Relaxed surfaces of TaTi2N3 (C2/m)

Miller indices refer to the conventional cell with roughly a = 5.3 Å, b = 9.1 Å, c = 5.3 Å, beta = 109.5°. A slab's termination, or an adsorbate's site, needn't be the most stable one. Unless it was free, the lattice is the bulk crystal's, which may come from another functional.

A (131) slab (30 N, 10 Ta and 20 Ti atoms), relaxed in r2SCAN:
60
Lattice="6.7888 0 0 2.7187 8.1446 0 0 0 23.5344" pbc="T T F"
N 5.101 5.092 7.323
N 3.721 7.801 7.334
N 3.727 1.009 7.397
N 6.455 2.371 7.378
N 2.368 3.731 7.39
N 7.812 6.444 7.418
Ti 5.715 0.324 7.615
Ta 1.706 1.657 7.622
Ti 4.416 3.049 7.623
Ta 7.119 4.441 7.615
Ti 3.112 5.782 7.603
Ti 5.772 7.126 7.623
N 5.756 0.343 9.622
Ti 3.733 1.013 9.611
Ti 6.445 2.369 9.608
N 4.411 3.025 9.625
Ti 2.394 3.74 9.617
N 7.147 4.404 9.637
Ta 5.066 5.102 9.587
N 3.009 5.755 9.645
Ti 7.816 6.452 9.618
Ta 3.754 7.786 9.587
N 1.703 1.722 9.661
N 5.82 7.136 9.669
Ti 7.145 4.406 11.734
Ta 5.763 0.344 11.774
N 3.707 1.007 11.772
Ti 1.699 1.697 11.767
N 6.48 2.387 11.762
Ta 4.425 3.05 11.76
N 2.374 3.743 11.76
N 5.098 5.107 11.771
Ti 3.059 5.769 11.767
N 7.807 6.431 11.764
Ti 5.761 7.132 11.8
N 3.743 7.795 11.774
N 5.776 0.368 13.91
Ti 3.742 1.025 13.926
N 1.696 1.672 13.873
Ti 6.455 2.381 13.924
N 4.432 3.051 13.912
Ta 2.364 3.752 13.948
N 7.086 4.402 13.865
Ti 5.09 5.087 13.917
N 3.109 5.783 13.89
Ta 7.84 6.436 13.947
N 5.759 7.134 13.897
Ti 3.723 7.798 13.917
Ti 5.771 0.344 15.912
Ta 1.692 1.737 15.912
Ti 4.472 3.069 15.919
Ti 7.134 4.412 15.912
Ti 3.005 5.756 15.932
Ta 5.787 7.097 15.919
N 6.46 2.384 16.137
N 5.094 5.094 16.117
N 3.749 7.807 16.144
N 3.732 1.022 16.157
N 2.396 3.737 16.2
N 7.805 6.446 16.211

A (10-1) slab (30 N, 10 Ta and 20 Ti atoms), relaxed in r2SCAN:
60
Lattice="6.0749 0 0 0 9.1013 0 0 0 23.5295" pbc="T T F"
N 1.518 0 7.347
N 1.523 3.034 7.338
N 1.523 6.067 7.338
N 4.562 0 7.366
N 4.562 3.033 7.413
N 4.562 6.068 7.413
Ta 0.005 1.538 7.621
Ti 3.038 1.498 7.617
Ti 0.001 4.551 7.61
Ti 3.035 4.551 7.598
Ta 0.005 7.563 7.621
Ti 3.038 7.603 7.617
Ti 1.521 0 9.591
Ti 4.547 0 9.607
N 3.055 1.506 9.621
Ta 1.521 3.05 9.591
Ti 4.554 3.056 9.615
N 3.076 4.551 9.638
N 6.037 4.551 9.64
Ti 4.554 6.045 9.615
Ta 1.521 6.052 9.591
N 3.055 7.595 9.621
N 6.053 1.504 9.659
N 6.053 7.597 9.659
N 1.501 0 11.76
N 4.569 0 11.77
Ta 3.035 1.52 11.765
Ti 6.072 1.489 11.765
N 1.504 3.046 11.773
N 4.565 3.046 11.756
Ti 3.035 4.551 11.765
Ti 6.072 4.551 11.765
N 1.504 6.055 11.773
N 4.565 6.055 11.756
Ta 3.035 7.581 11.765
Ti 6.072 7.612 11.765
Ti 1.522 0 13.923
Ti 4.549 0 13.938
N 0.016 1.504 13.87
N 3.015 1.506 13.908
Ta 4.548 3.05 13.938
Ti 1.515 3.056 13.915
N 0.032 4.551 13.89
N 2.994 4.551 13.892
Ti 1.515 6.045 13.915
Ta 4.548 6.052 13.938
N 0.016 7.597 13.87
N 3.015 7.595 13.908
Ti 3.031 1.498 15.913
Ta 6.065 1.538 15.909
Ti 3.034 4.551 15.932
Ti 6.069 4.551 15.92
Ti 3.031 7.603 15.913
Ta 6.065 7.563 15.909
N 1.508 3.033 16.117
N 1.508 6.068 16.117
N 1.507 0 16.163
N 4.552 0 16.183
N 4.546 3.034 16.191
N 4.546 6.067 16.191
